Relaxed surfaces of SiC (P63mc)

Miller indices refer to the conventional cell with roughly a = 3.1 Å, c = 15.1 Å. A slab's termination, or an adsorbate's site, needn't be the most stable one. Unless it was free, the lattice is the bulk crystal's, which may come from another functional.

A (11-20) slab with O added as an adsorbate (C30OSi30), relaxed in r2SCAN with the first 36 atoms held:
61
Lattice="5.3321 0 0 0 15.1058 0 0 0 19.877" pbc="T T F"
C 1.77 0.677 5.589
C 3.556 3.172 5.604
C 3.562 8.23 5.589
C 1.776 10.725 5.604
C 5.301 5.73 5.668
C 0.031 13.283 5.668
Si 1.975 2.41 5.841
Si 3.735 4.915 5.828
Si 3.358 9.963 5.841
Si 1.597 12.468 5.828
Si 5.14 7.465 5.852
Si 0.192 15.018 5.852
Si 2.653 0.014 7.086
C 4.421 0.652 7.135
Si 4.455 2.53 7.094
C 0.885 3.177 7.128
Si 0.904 5.057 7.112
C 2.663 5.682 7.129
Si 2.679 7.567 7.086
C 0.912 8.205 7.135
Si 0.878 10.083 7.094
C 4.447 10.73 7.128
Si 4.428 12.61 7.112
C 2.669 13.235 7.129
Si 5.329 0.002 8.688
C 1.787 0.623 8.688
Si 1.8 2.517 8.688
C 3.588 3.138 8.688
Si 3.584 5.031 8.688
C 0.034 5.659 8.688
Si 0.003 7.555 8.688
C 3.545 8.176 8.688
Si 3.532 10.069 8.688
C 1.744 10.691 8.688
Si 1.748 12.584 8.688
C 5.298 13.212 8.688
C 4.418 0.655 10.245
C 0.885 3.172 10.243
Si 0.919 5.048 10.221
C 0.923 8.207 10.226
C 4.445 10.731 10.247
C 2.666 13.234 10.248
Si 2.651 0.01 10.29
Si 4.452 2.532 10.283
C 2.671 5.69 10.252
Si 2.691 7.584 10.305
Si 0.879 10.082 10.276
Si 4.425 12.606 10.263
Si 1.965 2.397 11.532
Si 3.36 9.968 11.546
Si 1.591 12.463 11.549
Si 0.185 15.012 11.526
Si 3.675 4.918 11.589
Si 5.221 7.56 11.619
C 5.284 5.736 11.666
C 0.025 13.28 11.707
C 1.764 0.67 11.789
C 3.542 3.171 11.776
C 3.589 8.244 11.783
C 1.77 10.723 11.77
O 0.615 6.524 12.728

A (11-20) slab with O added as an adsorbate (C30OSi30, net moment 2 μB), relaxed in r2SCAN with the first 36 atoms held:
61
Lattice="5.3321 0 0 0 15.1058 0 0 0 19.877" pbc="T T F"
C 1.77 0.677 5.589
C 3.556 3.172 5.604
C 3.562 8.23 5.589
C 1.776 10.725 5.604
C 5.301 5.73 5.668
C 0.031 13.283 5.668
Si 1.975 2.41 5.841
Si 3.735 4.915 5.828
Si 3.358 9.963 5.841
Si 1.597 12.468 5.828
Si 5.14 7.465 5.852
Si 0.192 15.018 5.852
Si 2.653 0.014 7.086
C 4.421 0.652 7.135
Si 4.455 2.53 7.094
C 0.885 3.177 7.128
Si 0.904 5.057 7.112
C 2.663 5.682 7.129
Si 2.679 7.567 7.086
C 0.912 8.205 7.135
Si 0.878 10.083 7.094
C 4.447 10.73 7.128
Si 4.428 12.61 7.112
C 2.669 13.235 7.129
Si 5.329 0.002 8.688
C 1.787 0.623 8.688
Si 1.8 2.517 8.688
C 3.588 3.138 8.688
Si 3.584 5.031 8.688
C 0.034 5.659 8.688
Si 0.003 7.555 8.688
C 3.545 8.176 8.688
Si 3.532 10.069 8.688
C 1.744 10.691 8.688
Si 1.748 12.584 8.688
C 5.298 13.212 8.688
Si 4.598 2.456 10.13
C 4.447 0.615 10.213
C 0.959 3.175 10.192
C 2.616 5.656 10.241
C 4.442 10.755 10.248
Si 2.643 0.088 10.333
Si 0.834 5.026 10.273
Si 2.652 7.536 10.294
C 0.887 8.198 10.26
Si 0.866 10.086 10.287
Si 4.427 12.647 10.274
C 2.663 13.279 10.269
C 3.705 3.055 11.491
Si 3.342 9.998 11.518
C 5.049 5.706 11.646
Si 5.092 7.476 11.554
Si 1.594 12.498 11.554
Si 0.209 15.068 11.557
Si 1.959 2.683 11.737
C 0.042 13.324 11.72
C 1.736 0.838 11.831
Si 3.383 4.796 11.76
C 3.525 8.26 11.774
C 1.765 10.749 11.764
O 1.974 4.218 12.647

A (11-20) slab with O added as an adsorbate (C30OSi30), relaxed in r2SCAN with the first 36 atoms held:
61
Lattice="5.3321 0 0 0 15.1058 0 0 0 19.877" pbc="T T F"
C 1.77 0.677 5.589
C 3.556 3.172 5.604
C 3.562 8.23 5.589
C 1.776 10.725 5.604
C 5.301 5.73 5.668
C 0.031 13.283 5.668
Si 1.975 2.41 5.841
Si 3.735 4.915 5.828
Si 3.358 9.963 5.841
Si 1.597 12.468 5.828
Si 5.14 7.465 5.852
Si 0.192 15.018 5.852
Si 2.653 0.014 7.086
C 4.421 0.652 7.135
Si 4.455 2.53 7.094
C 0.885 3.177 7.128
Si 0.904 5.057 7.112
C 2.663 5.682 7.129
Si 2.679 7.567 7.086
C 0.912 8.205 7.135
Si 0.878 10.083 7.094
C 4.447 10.73 7.128
Si 4.428 12.61 7.112
C 2.669 13.235 7.129
Si 5.329 0.002 8.688
C 1.787 0.623 8.688
Si 1.8 2.517 8.688
C 3.588 3.138 8.688
Si 3.584 5.031 8.688
C 0.034 5.659 8.688
Si 0.003 7.555 8.688
C 3.545 8.176 8.688
Si 3.532 10.069 8.688
C 1.744 10.691 8.688
Si 1.748 12.584 8.688
C 5.298 13.212 8.688
C 4.414 0.655 10.229
Si 4.471 2.518 10.211
C 0.909 3.181 10.244
C 0.92 8.198 10.242
C 2.661 13.238 10.247
Si 2.643 0.019 10.297
Si 0.907 5.058 10.272
C 2.682 5.644 10.258
Si 2.69 7.556 10.296
Si 0.88 10.084 10.285
C 4.447 10.73 10.251
Si 4.423 12.618 10.272
Si 5.156 7.473 11.538
Si 3.354 9.969 11.538
Si 1.86 2.397 11.641
Si 3.75 4.953 11.618
Si 1.58 12.487 11.554
Si 0.146 15.061 11.576
C 0.001 5.738 11.732
C 0.013 13.305 11.715
C 1.763 0.653 11.795
C 3.57 8.229 11.787
C 1.773 10.736 11.77
C 3.631 3.105 11.888
O 4.573 2.434 12.582

A (11-20) slab with O added as an adsorbate (C30OSi30, net moment 2 μB), relaxed in r2SCAN with the first 36 atoms held:
61
Lattice="5.3321 0 0 0 15.1058 0 0 0 19.877" pbc="T T F"
C 1.77 0.677 5.589
C 3.556 3.172 5.604
C 3.562 8.23 5.589
C 1.776 10.725 5.604
C 5.301 5.73 5.668
C 0.031 13.283 5.668
Si 1.975 2.41 5.841
Si 3.735 4.915 5.828
Si 3.358 9.963 5.841
Si 1.597 12.468 5.828
Si 5.14 7.465 5.852
Si 0.192 15.018 5.852
Si 2.653 0.014 7.086
C 4.421 0.652 7.135
Si 4.455 2.53 7.094
C 0.885 3.177 7.128
Si 0.904 5.057 7.112
C 2.663 5.682 7.129
Si 2.679 7.567 7.086
C 0.912 8.205 7.135
Si 0.878 10.083 7.094
C 4.447 10.73 7.128
Si 4.428 12.61 7.112
C 2.669 13.235 7.129
Si 5.329 0.002 8.688
C 1.787 0.623 8.688
Si 1.8 2.517 8.688
C 3.588 3.138 8.688
Si 3.584 5.031 8.688
C 0.034 5.659 8.688
Si 0.003 7.555 8.688
C 3.545 8.176 8.688
Si 3.532 10.069 8.688
C 1.744 10.691 8.688
Si 1.748 12.584 8.688
C 5.298 13.212 8.688
C 4.41 0.651 10.246
C 0.878 3.187 10.237
C 2.663 5.684 10.249
C 0.906 8.201 10.243
Si 0.859 10.075 10.227
C 4.445 10.724 10.243
C 2.663 13.206 10.209
Si 4.451 2.525 10.28
Si 0.904 5.056 10.258
Si 2.676 7.566 10.29
Si 4.431 12.611 10.274
Si 2.652 15.086 10.29
Si 1.965 2.423 11.516
Si 5.144 7.446 11.529
Si 3.406 9.944 11.545
Si 3.734 4.91 11.55
C 1.826 10.757 11.624
C 0.152 13.269 11.636
Si 0.166 15.042 11.558
C 1.743 0.7 11.738
C 5.304 5.718 11.706
C 3.548 3.173 11.764
C 3.566 8.215 11.802
Si 1.893 12.603 11.908
O 2.894 12.967 13.056

A (11-20) slab with S added as an adsorbate (C30SSi30), relaxed in r2SCAN with the first 36 atoms held:
61
Lattice="5.3321 0 0 0 15.1058 0 0 0 19.877" pbc="T T F"
C 1.77 0.677 5.589
C 3.556 3.172 5.604
C 3.562 8.23 5.589
C 1.776 10.725 5.604
C 5.301 5.73 5.668
C 0.031 13.283 5.668
Si 1.975 2.41 5.841
Si 3.735 4.915 5.828
Si 3.358 9.963 5.841
Si 1.597 12.468 5.828
Si 5.14 7.465 5.852
Si 0.192 15.018 5.852
Si 2.653 0.014 7.086
C 4.421 0.652 7.135
Si 4.455 2.53 7.094
C 0.885 3.177 7.128
Si 0.904 5.057 7.112
C 2.663 5.682 7.129
Si 2.679 7.567 7.086
C 0.912 8.205 7.135
Si 0.878 10.083 7.094
C 4.447 10.73 7.128
Si 4.428 12.61 7.112
C 2.669 13.235 7.129
Si 5.329 0.002 8.688
C 1.787 0.623 8.688
Si 1.8 2.517 8.688
C 3.588 3.138 8.688
Si 3.584 5.031 8.688
C 0.034 5.659 8.688
Si 0.003 7.555 8.688
C 3.545 8.176 8.688
Si 3.532 10.069 8.688
C 1.744 10.691 8.688
Si 1.748 12.584 8.688
C 5.298 13.212 8.688
C 4.43 0.647 10.216
Si 4.457 2.5 10.198
C 0.902 3.172 10.233
C 0.919 8.197 10.244
C 2.663 13.233 10.239
Si 2.662 0.011 10.28
Si 0.902 5.043 10.264
C 2.676 5.644 10.266
Si 2.689 7.562 10.297
Si 0.881 10.091 10.287
C 4.45 10.733 10.251
Si 4.427 12.627 10.284
Si 5.146 7.476 11.53
Si 3.351 9.982 11.537
Si 3.757 4.944 11.591
Si 1.571 12.509 11.555
Si 0.141 15.104 11.634
Si 1.72 2.378 11.73
C 5.325 5.732 11.734
C 0.003 13.323 11.735
C 1.81 0.623 11.765
C 3.566 8.234 11.788
C 1.771 10.748 11.769
C 3.581 3.122 11.854
S 4.844 2.314 12.959

A (11-20) slab with S added as an adsorbate (C30SSi30), relaxed in r2SCAN with the first 36 atoms held:
61
Lattice="5.3321 0 0 0 15.1058 0 0 0 19.877" pbc="T T F"
C 1.77 0.677 5.589
C 3.556 3.172 5.604
C 3.562 8.23 5.589
C 1.776 10.725 5.604
C 5.301 5.73 5.668
C 0.031 13.283 5.668
Si 1.975 2.41 5.841
Si 3.735 4.915 5.828
Si 3.358 9.963 5.841
Si 1.597 12.468 5.828
Si 5.14 7.465 5.852
Si 0.192 15.018 5.852
Si 2.653 0.014 7.086
C 4.421 0.652 7.135
Si 4.455 2.53 7.094
C 0.885 3.177 7.128
Si 0.904 5.057 7.112
C 2.663 5.682 7.129
Si 2.679 7.567 7.086
C 0.912 8.205 7.135
Si 0.878 10.083 7.094
C 4.447 10.73 7.128
Si 4.428 12.61 7.112
C 2.669 13.235 7.129
Si 5.329 0.002 8.688
C 1.787 0.623 8.688
Si 1.8 2.517 8.688
C 3.588 3.138 8.688
Si 3.584 5.031 8.688
C 0.034 5.659 8.688
Si 0.003 7.555 8.688
C 3.545 8.176 8.688
Si 3.532 10.069 8.688
C 1.744 10.691 8.688
Si 1.748 12.584 8.688
C 5.298 13.212 8.688
C 4.418 0.639 10.236
C 0.897 3.166 10.205
Si 0.913 5.014 10.191
C 2.693 5.671 10.232
Si 2.634 0.051 10.322
Si 4.467 2.521 10.275
Si 2.695 7.535 10.272
C 0.925 8.18 10.264
Si 0.886 10.075 10.285
C 4.457 10.722 10.251
Si 4.432 12.62 10.272
C 2.668 13.243 10.259
Si 3.379 9.937 11.524
Si 0.191 15.03 11.537
Si 5.195 7.446 11.572
Si 1.606 12.464 11.552
Si 1.909 2.535 11.664
Si 3.504 4.865 11.735
C 0.043 13.276 11.717
C 1.733 0.739 11.808
C 3.6 3.111 11.752
C 0.045 5.606 11.826
C 3.603 8.176 11.772
C 1.801 10.701 11.771
S 1.296 4.778 12.949

A (11-20) slab with S added as an adsorbate (C30SSi30), relaxed in r2SCAN with the first 36 atoms held:
61
Lattice="5.3321 0 0 0 15.1058 0 0 0 19.877" pbc="T T F"
C 1.77 0.677 5.589
C 3.556 3.172 5.604
C 3.562 8.23 5.589
C 1.776 10.725 5.604
C 5.301 5.73 5.668
C 0.031 13.283 5.668
Si 1.975 2.41 5.841
Si 3.735 4.915 5.828
Si 3.358 9.963 5.841
Si 1.597 12.468 5.828
Si 5.14 7.465 5.852
Si 0.192 15.018 5.852
Si 2.653 0.014 7.086
C 4.421 0.652 7.135
Si 4.455 2.53 7.094
C 0.885 3.177 7.128
Si 0.904 5.057 7.112
C 2.663 5.682 7.129
Si 2.679 7.567 7.086
C 0.912 8.205 7.135
Si 0.878 10.083 7.094
C 4.447 10.73 7.128
Si 4.428 12.61 7.112
C 2.669 13.235 7.129
Si 5.329 0.002 8.688
C 1.787 0.623 8.688
Si 1.8 2.517 8.688
C 3.588 3.138 8.688
Si 3.584 5.031 8.688
C 0.034 5.659 8.688
Si 0.003 7.555 8.688
C 3.545 8.176 8.688
Si 3.532 10.069 8.688
C 1.744 10.691 8.688
Si 1.748 12.584 8.688
C 5.298 13.212 8.688
C 4.438 0.632 10.239
Si 4.523 2.485 10.221
C 0.897 3.193 10.215
C 2.627 5.693 10.224
C 0.9 8.208 10.242
Si 2.653 0.027 10.296
Si 0.872 5.071 10.263
Si 2.665 7.574 10.284
Si 0.872 10.084 10.283
C 4.443 10.733 10.251
Si 4.429 12.614 10.268
C 2.669 13.244 10.253
Si 5.135 7.464 11.537
Si 3.353 9.96 11.536
Si 1.599 12.464 11.549
Si 0.217 15.013 11.535
Si 1.892 2.47 11.586
C 3.561 3.185 11.576
Si 3.629 5.007 11.607
C 5.264 5.727 11.702
C 0.036 13.281 11.714
C 1.777 0.706 11.796
C 3.552 8.226 11.785
C 1.773 10.723 11.772
S 2.867 3.661 13.266

A (11-20) slab with O added as an adsorbate (C30OSi30), relaxed in HSE06+D4 with the first 36 atoms held:
61
Lattice="5.3321 0 0 0 15.1058 0 0 0 19.877" pbc="T T F"
C 1.77 0.677 5.589
C 3.556 3.172 5.604
C 3.562 8.23 5.589
C 1.776 10.725 5.604
C 5.301 5.73 5.668
C 0.031 13.283 5.668
Si 1.975 2.41 5.841
Si 3.735 4.915 5.828
Si 3.358 9.963 5.841
Si 1.597 12.468 5.828
Si 5.14 7.465 5.852
Si 0.192 15.018 5.852
Si 2.653 0.014 7.086
C 4.421 0.652 7.135
Si 4.455 2.53 7.094
C 0.885 3.177 7.128
Si 0.904 5.057 7.112
C 2.663 5.682 7.129
Si 2.679 7.567 7.086
C 0.912 8.205 7.135
Si 0.878 10.083 7.094
C 4.447 10.73 7.128
Si 4.428 12.61 7.112
C 2.669 13.235 7.129
Si 5.329 0.002 8.688
C 1.787 0.623 8.688
Si 1.8 2.517 8.688
C 3.588 3.138 8.688
Si 3.584 5.031 8.688
C 0.034 5.659 8.688
Si 0.003 7.555 8.688
C 3.545 8.176 8.688
Si 3.532 10.069 8.688
C 1.744 10.691 8.688
Si 1.748 12.584 8.688
C 5.298 13.212 8.688
C 4.418 0.657 10.232
C 0.884 3.175 10.231
Si 0.919 5.049 10.205
C 2.664 5.692 10.235
C 0.923 8.21 10.211
C 4.448 10.734 10.234
Si 4.426 12.607 10.248
C 2.674 13.236 10.234
Si 2.658 0.008 10.271
Si 4.456 2.531 10.266
Si 2.687 7.584 10.287
Si 0.876 10.08 10.259
Si 1.969 2.394 11.498
Si 3.679 4.913 11.544
Si 3.355 9.967 11.512
Si 1.591 12.461 11.513
Si 0.197 15.008 11.488
C 5.28 5.74 11.637
Si 5.21 7.561 11.587
C 3.539 3.175 11.748
C 1.773 10.727 11.741
C 0.033 13.282 11.682
C 1.766 0.673 11.758
C 3.583 8.249 11.755
O 0.59 6.52 12.693

A (11-20) slab with S added as an adsorbate (C30SSi30), relaxed in HSE06+D4 with the first 36 atoms held:
61
Lattice="5.3321 0 0 0 15.1058 0 0 0 19.877" pbc="T T F"
C 1.77 0.677 5.589
C 3.556 3.172 5.604
C 3.562 8.23 5.589
C 1.776 10.725 5.604
C 5.301 5.73 5.668
C 0.031 13.283 5.668
Si 1.975 2.41 5.841
Si 3.735 4.915 5.828
Si 3.358 9.963 5.841
Si 1.597 12.468 5.828
Si 5.14 7.465 5.852
Si 0.192 15.018 5.852
Si 2.653 0.014 7.086
C 4.421 0.652 7.135
Si 4.455 2.53 7.094
C 0.885 3.177 7.128
Si 0.904 5.057 7.112
C 2.663 5.682 7.129
Si 2.679 7.567 7.086
C 0.912 8.205 7.135
Si 0.878 10.083 7.094
C 4.447 10.73 7.128
Si 4.428 12.61 7.112
C 2.669 13.235 7.129
Si 5.329 0.002 8.688
C 1.787 0.623 8.688
Si 1.8 2.517 8.688
C 3.588 3.138 8.688
Si 3.584 5.031 8.688
C 0.034 5.659 8.688
Si 0.003 7.555 8.688
C 3.545 8.176 8.688
Si 3.532 10.069 8.688
C 1.744 10.691 8.688
Si 1.748 12.584 8.688
C 5.298 13.212 8.688
C 4.429 0.648 10.199
Si 4.46 2.497 10.184
C 0.9 3.177 10.215
Si 0.9 5.044 10.248
C 0.919 8.198 10.233
C 4.453 10.737 10.238
C 2.669 13.235 10.225
Si 2.665 0.011 10.263
C 2.67 5.644 10.255
Si 2.683 7.56 10.28
Si 0.878 10.09 10.27
Si 4.429 12.631 10.269
Si 5.133 7.47 11.493
Si 3.347 9.982 11.502
Si 1.569 12.51 11.521
Si 0.148 0.002 11.6
Si 3.763 4.931 11.551
C 1.813 0.626 11.741
Si 1.723 2.377 11.692
C 5.318 5.731 11.709
C 1.775 10.753 11.74
C 0.009 13.33 11.711
C 3.58 3.117 11.824
C 3.564 8.238 11.759
S 4.85 2.298 12.901
